Relaxed structures from a DFT study of the reaction N-H* + SiMe3(NMe2) → N-SiMe3* + HNMe2 (first ligand exchange) on aminated monoclinic HfO2(001), with 3.8 bridging NH2 and 3.8 bridging OH per nm²

They can include metastable forms and reference structures, such as a clean host or a free molecule. Learned potentials proposed many of the starting structures, and made any amorphous part.

A slab (H24Hf32N8O64), relaxed in r2SCAN+rVV10 with the first 40 atoms held:
128
Lattice="10.179 0 0 0 10.3684 0 0 0 30" pbc="T T F"
H 9.373 1.047 6
H 4.284 1.05 6.001
H 4.287 6.232 6
H 9.374 6.232 6.001
H 3.098 2.048 6.49
H 8.188 2.046 6.488
H 3.101 7.231 6.486
H 8.187 7.23 6.488
N 3.767 1.36 6.815
N 8.857 1.359 6.814
N 3.769 6.543 6.813
N 8.856 6.543 6.814
O 4.429 3.962 7.258
O 9.518 3.962 7.258
O 4.428 9.146 7.258
O 9.518 9.146 7.258
H 0.518 0.019 7.366
H 5.608 0.019 7.365
H 0.519 5.203 7.365
H 5.607 5.203 7.37
O 1.145 0.739 7.639
O 6.234 0.739 7.64
O 1.146 5.925 7.638
O 6.234 5.923 7.642
Hf 2.993 4.974 8.156
Hf 8.082 4.974 8.157
Hf 2.992 10.159 8.157
Hf 8.082 10.158 8.157
Hf 5.071 2.413 8.383
Hf 10.161 2.412 8.382
Hf 5.071 7.597 8.383
Hf 10.16 7.596 8.383
O 1.775 3.385 8.637
O 6.864 3.384 8.637
O 1.775 8.568 8.637
O 6.864 8.569 8.637
O 3.574 1.24 9.471
O 8.664 1.239 9.47
O 3.574 6.424 9.47
O 8.663 6.423 9.471
O 4.038 3.898 9.775
O 9.128 3.897 9.775
O 4.038 9.082 9.775
O 9.128 9.082 9.775
O 0.783 1.689 10.327
O 5.872 1.689 10.327
O 0.783 6.873 10.327
O 5.872 6.874 10.328
Hf 2.464 2.776 10.657
Hf 7.553 2.776 10.657
Hf 2.464 7.96 10.657
Hf 7.553 7.96 10.657
Hf 4.698 0.223 11.11
Hf 9.787 0.223 11.11
Hf 4.698 5.407 11.11
Hf 9.787 5.407 11.11
O 1.319 4.298 11.371
O 6.409 4.299 11.37
O 1.32 9.483 11.37
O 6.409 9.483 11.37
O 3.128 1.333 12.046
O 8.218 1.334 12.047
O 3.128 6.518 12.046
O 8.217 6.518 12.047
O 3.625 3.84 12.332
O 8.714 3.84 12.332
O 3.625 9.024 12.332
O 8.714 9.024 12.332
O 0.341 0.871 13.014
O 5.43 0.871 13.014
O 0.341 6.055 13.014
O 5.43 6.055 13.014
Hf 2.056 4.949 13.269
Hf 7.146 4.95 13.269
Hf 2.057 10.134 13.269
Hf 7.146 10.134 13.269
Hf 4.288 2.403 13.722
Hf 9.377 2.402 13.722
Hf 4.288 7.587 13.721
Hf 9.378 7.587 13.722
O 0.892 3.469 14.036
O 5.982 3.469 14.036
O 0.892 8.653 14.036
O 5.982 8.652 14.036
O 2.71 1.278 14.612
O 7.799 1.278 14.611
O 2.71 6.462 14.611
O 7.799 6.462 14.611
O 3.188 3.94 14.902
O 8.277 3.94 14.903
O 3.188 9.124 14.902
O 8.277 9.124 14.902
O 4.963 1.818 15.755
O 10.052 1.818 15.755
O 4.963 7.002 15.755
O 10.052 7.002 15.755
Hf 1.68 2.758 15.988
Hf 6.769 2.759 15.988
Hf 1.68 7.943 15.988
Hf 6.769 7.942 15.987
Hf 3.752 0.214 16.227
Hf 8.841 0.214 16.227
Hf 3.752 5.398 16.227
Hf 8.842 5.398 16.227
O 0.525 4.453 16.693
O 5.615 4.453 16.693
O 0.525 9.637 16.693
O 5.615 9.637 16.692
H 1.147 5.171 16.987
H 6.237 5.171 16.987
H 1.147 10.355 16.987
H 6.236 10.355 16.987
O 2.316 1.225 17.139
O 7.405 1.225 17.139
O 2.316 6.409 17.139
O 7.405 6.409 17.139
N 2.983 3.823 17.559
N 8.073 3.823 17.559
N 2.983 9.007 17.559
N 8.073 9.007 17.559
H 3.648 3.129 17.881
H 8.737 3.129 17.882
H 3.648 8.313 17.88
H 8.737 8.314 17.882
H 2.463 4.127 18.373
H 7.552 4.128 18.373
H 2.462 9.311 18.373
H 7.552 9.312 18.373

A slab (C5H39Hf32N9O64Si), relaxed in r2SCAN+rVV10 with the first 40 atoms held:
150
Lattice="10.179 0 0 0 10.3684 0 0 0 30" pbc="T T F"
H 9.373 1.047 6
H 4.284 1.05 6.001
H 4.287 6.232 6
H 9.374 6.232 6.001
H 3.098 2.048 6.49
H 8.188 2.046 6.488
H 3.101 7.231 6.486
H 8.187 7.23 6.488
N 3.767 1.36 6.815
N 8.857 1.359 6.814
N 3.769 6.543 6.813
N 8.856 6.543 6.814
O 4.429 3.962 7.258
O 9.518 3.962 7.258
O 4.428 9.146 7.258
O 9.518 9.146 7.258
H 0.518 0.019 7.366
H 5.608 0.019 7.365
H 0.519 5.203 7.365
H 5.607 5.203 7.37
O 1.145 0.739 7.639
O 6.234 0.739 7.64
O 1.146 5.925 7.638
O 6.234 5.923 7.642
Hf 2.993 4.974 8.156
Hf 8.082 4.974 8.157
Hf 2.992 10.159 8.157
Hf 8.082 10.158 8.157
Hf 5.071 2.413 8.383
Hf 10.161 2.412 8.382
Hf 5.071 7.597 8.383
Hf 10.16 7.596 8.383
O 1.775 3.385 8.637
O 6.864 3.384 8.637
O 1.775 8.568 8.637
O 6.864 8.569 8.637
O 3.574 1.24 9.471
O 8.664 1.239 9.47
O 3.574 6.424 9.47
O 8.663 6.423 9.471
O 4.038 3.898 9.775
O 9.128 3.897 9.775
O 4.038 9.082 9.775
O 9.129 9.082 9.773
O 0.783 1.69 10.327
O 5.872 1.689 10.327
O 0.782 6.874 10.328
O 5.872 6.874 10.327
Hf 2.464 2.776 10.657
Hf 7.553 2.776 10.657
Hf 2.464 7.96 10.658
Hf 7.553 7.96 10.656
Hf 4.697 0.224 11.11
Hf 9.789 0.223 11.109
Hf 4.697 5.408 11.11
Hf 9.787 5.407 11.11
O 1.32 4.299 11.37
O 6.408 4.298 11.371
O 1.322 9.484 11.37
O 6.408 9.483 11.369
O 3.127 1.333 12.048
O 8.219 1.333 12.045
O 3.128 6.518 12.047
O 8.217 6.517 12.047
O 3.625 3.839 12.332
O 8.713 3.84 12.332
O 3.625 9.024 12.334
O 8.714 9.023 12.326
O 0.341 0.869 13.015
O 5.43 0.873 13.013
O 0.34 6.054 13.014
O 5.43 6.057 13.014
Hf 2.057 4.95 13.269
Hf 7.146 4.95 13.269
Hf 2.059 10.135 13.272
Hf 7.145 10.134 13.266
Hf 4.287 2.402 13.723
Hf 9.377 2.401 13.721
Hf 4.288 7.587 13.725
Hf 9.376 7.587 13.718
O 0.892 3.468 14.035
O 5.98 3.471 14.038
O 0.895 8.648 14.03
O 5.98 8.654 14.036
O 2.711 1.279 14.616
O 7.796 1.279 14.608
O 2.709 6.463 14.612
O 7.799 6.462 14.612
O 3.187 3.941 14.903
O 8.277 3.941 14.903
O 3.19 9.129 14.908
O 8.278 9.124 14.889
O 4.964 1.816 15.756
O 10.049 1.82 15.752
O 4.962 6.999 15.757
O 10.05 7.003 15.753
Hf 1.675 2.759 15.987
Hf 6.771 2.76 15.985
Hf 1.677 7.942 15.981
Hf 6.772 7.943 15.986
Hf 3.749 0.219 16.24
Hf 8.839 0.209 16.221
Hf 3.751 5.396 16.23
Hf 8.84 5.399 16.227
O 5.614 4.45 16.699
O 0.523 4.454 16.694
O 0.525 9.637 16.683
O 5.61 9.626 16.693
H 1.146 5.173 16.987
H 6.236 5.17 16.989
H 6.234 10.329 17.008
H 1.146 10.359 16.974
O 2.299 1.221 17.139
O 7.412 1.23 17.137
O 2.314 6.409 17.14
O 7.403 6.405 17.143
N 8.075 9.006 17.537
N 2.982 3.819 17.559
N 8.074 3.823 17.56
N 2.973 9.002 17.558
H 8.757 8.317 17.83
H 3.643 3.12 17.881
H 8.744 3.134 17.88
H 3.63 8.293 17.861
H 2.457 4.118 18.373
H 7.554 4.124 18.377
H 2.436 9.275 18.372
H 7.559 9.286 18.375
H 5.46 1.411 18.579
H 5.93 7.605 19.344
H 4.077 0.688 19.443
C 4.979 1.292 19.555
H 8.246 1.535 19.709
H 4.715 8.855 19.652
H 4.663 2.283 19.894
C 5.601 8.37 20.061
H 8.158 7.878 20.232
N 6.659 9.343 20.271
C 7.777 1.64 20.691
Si 6.232 0.596 20.755
H 7.518 2.694 20.824
C 7.834 8.718 20.858
H 8.659 9.428 20.918
H 5.314 7.852 20.99
H 8.506 1.385 21.463
H 7.644 8.319 21.867
H 4.587 0.032 22.537
C 5.505 0.624 22.483
H 5.256 1.641 22.797
H 6.204 0.216 23.217

A slab (C5H39Hf32N9O64Si), relaxed in r2SCAN+rVV10 with the first 40 atoms held:
150
Lattice="10.179 0 0 0 10.3684 0 0 0 30" pbc="T T F"
H 9.373 1.047 6
H 4.284 1.05 6.001
H 4.287 6.232 6
H 9.374 6.232 6.001
H 3.098 2.048 6.49
H 8.188 2.046 6.488
H 3.101 7.231 6.486
H 8.187 7.23 6.488
N 3.767 1.36 6.815
N 8.857 1.359 6.814
N 3.769 6.543 6.813
N 8.856 6.543 6.814
O 4.429 3.962 7.258
O 9.518 3.962 7.258
O 4.428 9.146 7.258
O 9.518 9.146 7.258
H 0.518 0.019 7.366
H 5.608 0.019 7.365
H 0.519 5.203 7.365
H 5.607 5.203 7.37
O 1.145 0.739 7.639
O 6.234 0.739 7.64
O 1.146 5.925 7.638
O 6.234 5.923 7.642
Hf 2.993 4.974 8.156
Hf 8.082 4.974 8.157
Hf 2.992 10.159 8.157
Hf 8.082 10.158 8.157
Hf 5.071 2.413 8.383
Hf 10.161 2.412 8.382
Hf 5.071 7.597 8.383
Hf 10.16 7.596 8.383
O 1.775 3.385 8.637
O 6.864 3.384 8.637
O 1.775 8.568 8.637
O 6.864 8.569 8.637
O 3.574 1.24 9.471
O 8.664 1.239 9.47
O 3.574 6.424 9.47
O 8.663 6.423 9.471
O 4.038 3.898 9.775
O 9.128 3.897 9.775
O 4.038 9.082 9.775
O 9.129 9.082 9.773
O 0.783 1.69 10.327
O 5.872 1.689 10.327
O 0.782 6.874 10.328
O 5.872 6.873 10.327
Hf 2.464 2.776 10.658
Hf 7.553 2.775 10.657
Hf 2.464 7.96 10.657
Hf 7.554 7.96 10.656
Hf 4.697 0.224 11.11
Hf 9.788 0.223 11.109
Hf 4.698 5.408 11.111
Hf 9.788 5.406 11.111
O 1.32 4.299 11.37
O 6.408 4.297 11.371
O 1.321 9.484 11.369
O 6.407 9.482 11.369
O 3.127 1.333 12.048
O 8.218 1.333 12.046
O 3.128 6.517 12.047
O 8.218 6.517 12.046
O 3.625 3.839 12.333
O 8.714 3.839 12.332
O 3.624 9.024 12.333
O 8.714 9.022 12.324
O 0.339 0.868 13.016
O 5.43 0.873 13.013
O 0.34 6.052 13.015
O 5.431 6.056 13.014
Hf 2.057 4.949 13.27
Hf 7.146 4.949 13.27
Hf 2.057 10.134 13.271
Hf 7.146 10.134 13.265
Hf 4.288 2.402 13.724
Hf 9.378 2.403 13.722
Hf 4.288 7.586 13.724
Hf 9.377 7.588 13.717
O 0.894 3.467 14.035
O 5.98 3.47 14.04
O 0.895 8.648 14.031
O 5.978 8.656 14.037
O 2.711 1.277 14.615
O 7.796 1.281 14.611
O 2.709 6.461 14.613
O 7.801 6.463 14.61
O 3.188 3.939 14.905
O 8.277 3.94 14.902
O 3.188 9.124 14.905
O 8.278 9.126 14.884
O 4.965 1.814 15.757
O 10.052 1.822 15.755
O 4.962 7 15.755
O 10.049 7.006 15.757
Hf 1.68 2.758 15.989
Hf 6.77 2.757 15.99
Hf 1.678 7.943 15.986
Hf 6.773 7.943 15.984
Hf 3.754 0.211 16.232
Hf 8.838 0.212 16.218
Hf 3.753 5.397 16.23
Hf 8.841 5.398 16.225
O 5.614 4.447 16.699
O 0.527 4.455 16.69
O 0.53 9.646 16.677
O 5.614 9.629 16.7
H 1.148 5.174 16.985
H 6.238 5.168 16.988
H 6.237 10.333 17.018
H 1.151 10.364 16.974
O 2.319 1.226 17.143
O 7.409 1.224 17.144
O 2.316 6.41 17.141
O 7.397 6.399 17.136
N 8.091 8.99 17.519
N 2.982 3.824 17.563
N 8.08 3.823 17.558
N 2.974 9.008 17.565
H 8.787 8.298 17.773
H 3.645 3.129 17.887
H 8.754 3.135 17.874
H 3.626 8.302 17.887
H 2.459 4.128 18.376
H 7.567 4.123 18.379
H 2.448 9.312 18.376
H 7.645 9.264 18.399
H 9.962 10.09 19.323
H 5.257 9.141 19.419
H 7.538 1.837 19.515
H 6.91 7.359 19.732
H 5.576 0.385 20.055
C 5.692 9.689 20.263
N 7.095 9.346 20.408
C 9.945 10.051 20.415
C 7.747 1.809 20.588
C 7.283 7.917 20.6
H 8.344 7.681 20.705
H 0.112 9.058 20.713
H 0.498 0.404 20.788
H 8.559 2.512 20.796
Si 8.247 0.086 21.096
H 6.864 2.163 21.124
H 5.099 9.445 21.159
H 6.762 7.543 21.495
C 8.318 10.32 22.965
H 8.604 9.313 23.28
H 7.349 0.177 23.417
H 9.049 0.646 23.387

A slab (C5H39Hf32N9O64Si), relaxed in r2SCAN+rVV10 with the first 40 atoms held:
150
Lattice="10.179 0 0 0 10.3684 0 0 0 30" pbc="T T F"
H 9.373 1.047 6
H 4.284 1.05 6.001
H 4.287 6.232 6
H 9.374 6.232 6.001
H 3.098 2.048 6.49
H 8.188 2.046 6.488
H 3.101 7.231 6.486
H 8.187 7.23 6.488
N 3.767 1.36 6.815
N 8.857 1.359 6.814
N 3.769 6.543 6.813
N 8.856 6.543 6.814
O 4.429 3.962 7.258
O 9.518 3.962 7.258
O 4.428 9.146 7.258
O 9.518 9.146 7.258
H 0.518 0.019 7.366
H 5.608 0.019 7.365
H 0.519 5.203 7.365
H 5.607 5.203 7.37
O 1.145 0.739 7.639
O 6.234 0.739 7.64
O 1.146 5.925 7.638
O 6.234 5.923 7.642
Hf 2.993 4.974 8.156
Hf 8.082 4.974 8.157
Hf 2.992 10.159 8.157
Hf 8.082 10.158 8.157
Hf 5.071 2.413 8.383
Hf 10.161 2.412 8.382
Hf 5.071 7.597 8.383
Hf 10.16 7.596 8.383
O 1.775 3.385 8.637
O 6.864 3.384 8.637
O 1.775 8.568 8.637
O 6.864 8.569 8.637
O 3.574 1.24 9.471
O 8.664 1.239 9.47
O 3.574 6.424 9.47
O 8.663 6.423 9.471
O 4.038 3.898 9.775
O 9.128 3.897 9.775
O 4.038 9.082 9.775
O 9.128 9.081 9.773
O 0.783 1.689 10.326
O 5.872 1.689 10.327
O 0.783 6.873 10.327
O 5.872 6.874 10.328
Hf 2.464 2.776 10.657
Hf 7.554 2.776 10.657
Hf 2.464 7.96 10.657
Hf 7.554 7.96 10.656
Hf 4.697 0.223 11.111
Hf 9.788 0.223 11.109
Hf 4.698 5.408 11.111
Hf 9.788 5.407 11.111
O 1.319 4.298 11.372
O 6.408 4.298 11.371
O 1.32 9.482 11.371
O 6.408 9.482 11.37
O 3.127 1.333 12.048
O 8.218 1.332 12.045
O 3.128 6.517 12.048
O 8.217 6.517 12.046
O 3.624 3.84 12.334
O 8.714 3.839 12.332
O 3.625 9.024 12.334
O 8.714 9.023 12.327
O 0.341 0.87 13.013
O 5.43 0.872 13.014
O 0.341 6.055 13.015
O 5.431 6.056 13.014
Hf 2.056 4.949 13.271
Hf 7.146 4.949 13.269
Hf 2.057 10.133 13.27
Hf 7.146 10.134 13.267
Hf 4.286 2.403 13.723
Hf 9.378 2.402 13.722
Hf 4.288 7.586 13.724
Hf 9.377 7.588 13.719
O 0.893 3.469 14.038
O 5.979 3.471 14.038
O 0.892 8.653 14.036
O 5.979 8.654 14.038
O 2.709 1.277 14.614
O 7.799 1.28 14.608
O 2.709 6.461 14.614
O 7.801 6.462 14.611
O 3.188 3.939 14.906
O 8.277 3.94 14.901
O 3.187 9.123 14.905
O 8.278 9.126 14.89
O 4.961 1.817 15.754
O 10.053 1.817 15.755
O 4.963 6.998 15.758
O 10.052 7.003 15.755
Hf 1.679 2.757 15.991
Hf 6.768 2.757 15.986
Hf 1.678 7.942 15.988
Hf 6.772 7.942 15.987
Hf 3.753 0.213 16.229
Hf 8.839 0.21 16.225
Hf 3.753 5.396 16.232
Hf 8.842 5.399 16.224
O 5.613 4.446 16.707
O 0.526 4.454 16.694
O 0.526 9.637 16.697
O 5.612 9.632 16.693
H 1.148 5.172 16.988
H 6.237 5.165 16.993
H 6.236 10.343 16.999
H 1.148 10.357 16.986
O 2.318 1.223 17.144
O 7.4 1.223 17.13
O 2.316 6.41 17.142
O 7.405 6.402 17.14
N 8.069 8.999 17.533
N 2.982 3.822 17.566
N 8.08 3.818 17.555
N 2.983 9.006 17.562
H 8.741 8.306 17.84
H 3.644 3.126 17.888
H 8.764 3.136 17.861
H 3.638 8.298 17.873
H 2.457 4.124 18.378
H 7.573 4.124 18.377
H 2.464 9.304 18.381
H 7.57 9.326 18.364
H 5.165 0.599 19.102
H 9.769 0.341 19.162
H 8.763 1.751 19.515
H 5.233 8.64 19.484
H 6.438 1.654 19.713
C 5.838 0.774 19.952
C 9.316 0.927 19.969
N 6.687 9.982 20.16
H 9.086 7.998 20.312
C 5.902 8.772 20.343
H 6.549 7.896 20.395
H 10.127 1.349 20.568
H 5.207 0.999 20.826
Si 8.195 10.214 21.006
H 5.275 8.798 21.248
C 8.992 8.544 21.255
H 10 8.679 21.657
H 8.442 7.914 21.957
H 7.494 1.671 22.548
C 7.922 0.672 22.666
H 8.861 0.782 23.215
H 7.238 0.092 23.291

A slab (C5H39Hf32N9O64Si), relaxed in r2SCAN+rVV10 with the first 40 atoms held:
150
Lattice="10.179 0 0 0 10.3684 0 0 0 30" pbc="T T F"
H 4.284 1.05 6.001
H 9.374 1.047 6
H 4.287 6.232 6
H 9.374 6.232 6.001
H 3.098 2.048 6.49
H 8.188 2.046 6.488
H 3.101 7.232 6.486
H 8.187 7.23 6.488
N 3.767 1.36 6.815
N 8.857 1.359 6.814
N 3.769 6.544 6.813
N 8.856 6.543 6.814
O 4.429 3.962 7.258
O 9.518 3.962 7.258
O 4.428 9.146 7.258
O 9.518 9.146 7.258
H 0.518 0.019 7.366
H 5.608 0.019 7.366
H 0.519 5.203 7.366
H 5.607 5.203 7.37
O 1.145 0.739 7.639
O 6.234 0.739 7.64
O 1.146 5.924 7.638
O 6.234 5.924 7.642
Hf 2.993 4.974 8.156
Hf 8.082 4.974 8.157
Hf 2.992 10.158 8.157
Hf 8.082 10.158 8.157
Hf 5.071 2.412 8.382
Hf 10.161 2.412 8.382
Hf 5.071 7.597 8.382
Hf 10.16 7.596 8.382
O 1.775 3.385 8.637
O 6.864 3.384 8.637
O 1.775 8.568 8.637
O 6.864 8.569 8.637
O 3.574 1.24 9.471
O 8.664 1.239 9.47
O 3.574 6.424 9.47
O 8.663 6.423 9.471
O 4.038 3.898 9.776
O 9.128 3.897 9.775
O 4.038 9.082 9.775
O 9.128 9.081 9.772
O 0.783 1.69 10.327
O 5.872 1.689 10.327
O 0.783 6.873 10.328
O 5.872 6.873 10.328
Hf 2.464 2.776 10.657
Hf 7.553 2.775 10.657
Hf 2.464 7.96 10.657
Hf 7.553 7.96 10.655
Hf 4.696 0.224 11.11
Hf 9.788 0.222 11.109
Hf 4.697 5.408 11.11
Hf 9.788 5.406 11.111
O 1.32 4.298 11.372
O 6.409 4.297 11.371
O 1.321 9.485 11.368
O 6.408 9.485 11.368
O 3.126 1.334 12.048
O 8.218 1.334 12.047
O 3.128 6.518 12.047
O 8.217 6.517 12.045
O 3.625 3.84 12.335
O 8.714 3.839 12.335
O 3.625 9.024 12.331
O 8.715 9.024 12.324
O 0.34 0.87 13.015
O 5.429 0.874 13.015
O 0.341 6.053 13.015
O 5.431 6.055 13.013
Hf 2.057 4.949 13.272
Hf 7.146 4.949 13.269
Hf 2.059 10.135 13.268
Hf 7.146 10.136 13.265
Hf 4.288 2.405 13.726
Hf 9.378 2.401 13.725
Hf 4.287 7.585 13.722
Hf 9.377 7.589 13.715
O 0.893 3.468 14.038
O 5.98 3.472 14.042
O 0.895 8.649 14.028
O 5.981 8.653 14.03
O 2.71 1.278 14.615
O 7.794 1.281 14.614
O 2.709 6.462 14.614
O 7.802 6.461 14.608
O 3.188 3.942 14.91
O 8.276 3.939 14.906
O 3.189 9.125 14.901
O 8.28 9.129 14.883
O 4.964 1.817 15.76
O 10.053 1.82 15.758
O 4.964 6.999 15.753
O 10.047 7.005 15.753
Hf 1.679 2.76 15.992
Hf 6.768 2.761 15.993
Hf 1.675 7.943 15.98
Hf 6.778 7.941 15.973
Hf 3.752 0.213 16.229
Hf 8.833 0.213 16.224
Hf 3.751 5.401 16.236
Hf 8.844 5.396 16.225
O 5.612 4.45 16.705
O 0.526 4.456 16.695
O 0.522 9.641 16.681
O 5.613 9.624 16.687
H 1.148 5.176 16.987
H 6.236 5.17 16.991
H 6.231 10.328 17.012
H 1.143 10.36 16.974
O 2.319 1.227 17.144
O 7.407 1.232 17.148
O 2.308 6.412 17.139
O 7.401 6.401 17.135
N 8.081 8.994 17.521
N 2.98 3.826 17.569
N 8.076 3.828 17.568
N 2.966 9.009 17.553
H 8.78 8.314 17.798
H 3.643 3.132 17.892
H 8.739 3.133 17.892
H 3.618 8.304 17.875
H 2.457 4.133 18.381
H 7.556 4.139 18.38
H 7.546 9.225 18.364
H 2.43 9.305 18.36
H 5.333 7.167 18.755
H 5.685 0.886 19.218
H 8.166 6.865 19.546
H 4.619 9.878 19.534
C 5.071 7.148 19.817
C 5.441 0.098 19.943
H 7.96 0.835 19.86
H 4.071 7.565 19.946
H 5.026 6.098 20.119
N 6.611 9.631 20.163
C 7.743 0.064 20.608
C 7.986 7.062 20.606
H 8.635 9.813 20.718
Si 6.397 8.021 20.806
H 5.093 0.592 20.864
H 8.862 7.556 21.03
H 7.887 6.096 21.109
H 7.553 0.568 21.569
C 5.903 8.071 22.614
H 4.984 8.643 22.76
H 5.732 7.067 23.011
H 6.682 8.536 23.224

A slab (C3H32Hf32N8O64Si), relaxed in r2SCAN+rVV10 with the first 40 atoms held:
140
Lattice="10.179 0 0 0 10.3684 0 0 0 30" pbc="T T F"
H 9.373 1.047 6
H 4.284 1.05 6.001
H 4.287 6.232 6
H 9.374 6.232 6.001
H 3.098 2.048 6.49
H 8.188 2.046 6.488
H 3.101 7.231 6.486
H 8.187 7.23 6.488
N 3.767 1.36 6.815
N 8.857 1.359 6.814
N 3.769 6.543 6.813
N 8.856 6.543 6.814
O 4.429 3.962 7.258
O 9.518 3.962 7.258
O 4.428 9.146 7.258
O 9.518 9.146 7.258
H 0.518 0.019 7.366
H 5.608 0.019 7.365
H 0.519 5.203 7.365
H 5.607 5.203 7.37
O 1.145 0.739 7.639
O 6.234 0.739 7.64
O 1.146 5.925 7.638
O 6.234 5.923 7.642
Hf 2.993 4.974 8.156
Hf 8.082 4.974 8.157
Hf 2.992 10.159 8.157
Hf 8.082 10.158 8.157
Hf 5.071 2.413 8.383
Hf 10.161 2.412 8.382
Hf 5.071 7.597 8.383
Hf 10.16 7.596 8.383
O 1.775 3.385 8.637
O 6.864 3.384 8.637
O 1.775 8.568 8.637
O 6.864 8.569 8.637
O 3.574 1.24 9.471
O 8.664 1.239 9.47
O 3.574 6.424 9.47
O 8.663 6.423 9.471
O 4.038 3.898 9.774
O 9.128 3.897 9.775
O 4.038 9.082 9.774
O 9.128 9.082 9.773
O 0.783 1.69 10.328
O 5.872 1.69 10.328
O 0.782 6.874 10.329
O 5.871 6.874 10.328
Hf 2.464 2.777 10.657
Hf 7.553 2.776 10.657
Hf 2.464 7.96 10.657
Hf 7.554 7.96 10.656
Hf 4.697 0.223 11.11
Hf 9.788 0.223 11.109
Hf 4.698 5.407 11.11
Hf 9.787 5.407 11.111
O 1.32 4.3 11.371
O 6.41 4.299 11.37
O 1.32 9.484 11.369
O 6.409 9.484 11.367
O 3.127 1.333 12.047
O 8.218 1.333 12.046
O 3.128 6.517 12.047
O 8.217 6.517 12.046
O 3.625 3.839 12.332
O 8.714 3.839 12.333
O 3.624 9.023 12.331
O 8.716 9.022 12.326
O 0.339 0.868 13.016
O 5.428 0.869 13.015
O 0.338 6.052 13.019
O 5.429 6.052 13.014
Hf 2.056 4.949 13.271
Hf 7.147 4.95 13.27
Hf 2.057 10.133 13.27
Hf 7.146 10.134 13.266
Hf 4.288 2.403 13.722
Hf 9.379 2.403 13.722
Hf 4.286 7.584 13.72
Hf 9.376 7.59 13.72
O 0.894 3.466 14.035
O 5.983 3.467 14.036
O 0.897 8.646 14.033
O 5.983 8.646 14.029
O 2.711 1.276 14.612
O 7.799 1.281 14.61
O 2.708 6.461 14.613
O 7.804 6.463 14.61
O 3.188 3.939 14.904
O 8.277 3.941 14.904
O 3.192 9.124 14.901
O 8.276 9.13 14.886
O 4.964 1.817 15.753
O 10.051 1.823 15.756
O 4.961 7.001 15.75
O 10.044 7.015 15.773
Hf 1.681 2.76 15.99
Hf 6.767 2.756 15.989
Hf 1.686 7.945 15.989
Hf 6.766 7.943 15.981
Hf 3.758 0.213 16.225
Hf 8.837 0.218 16.221
Hf 3.751 5.396 16.23
Hf 8.837 5.395 16.231
O 5.61 4.446 16.693
O 0.524 4.456 16.688
O 5.626 9.631 16.678
O 0.543 9.655 16.673
H 1.163 0.006 16.969
H 1.142 5.174 16.99
H 6.235 5.17 16.978
H 6.252 10.331 17.004
O 2.325 1.228 17.139
O 7.4 1.216 17.139
O 2.317 6.412 17.141
O 7.376 6.389 17.127
H 8.922 8.276 17.376
N 8.161 8.944 17.515
N 2.978 3.826 17.563
N 8.073 3.819 17.564
N 2.989 9.01 17.56
H 3.639 3.132 17.89
H 8.743 3.131 17.89
H 3.656 8.322 17.89
H 2.455 4.135 18.374
H 7.548 4.123 18.376
H 2.47 9.321 18.374
Si 7.989 9.001 19.259
H 5.734 7.986 19.398
H 5.614 9.749 19.417
H 9.787 0.316 19.611
H 8.191 1.082 19.606
H 8.483 6.6 19.583
H 9.975 7.551 19.623
C 6.197 8.9 19.78
C 8.748 0.205 19.94
C 8.928 7.531 19.943
H 6.121 8.88 20.87
H 8.755 0.198 21.034
H 8.921 7.513 21.035
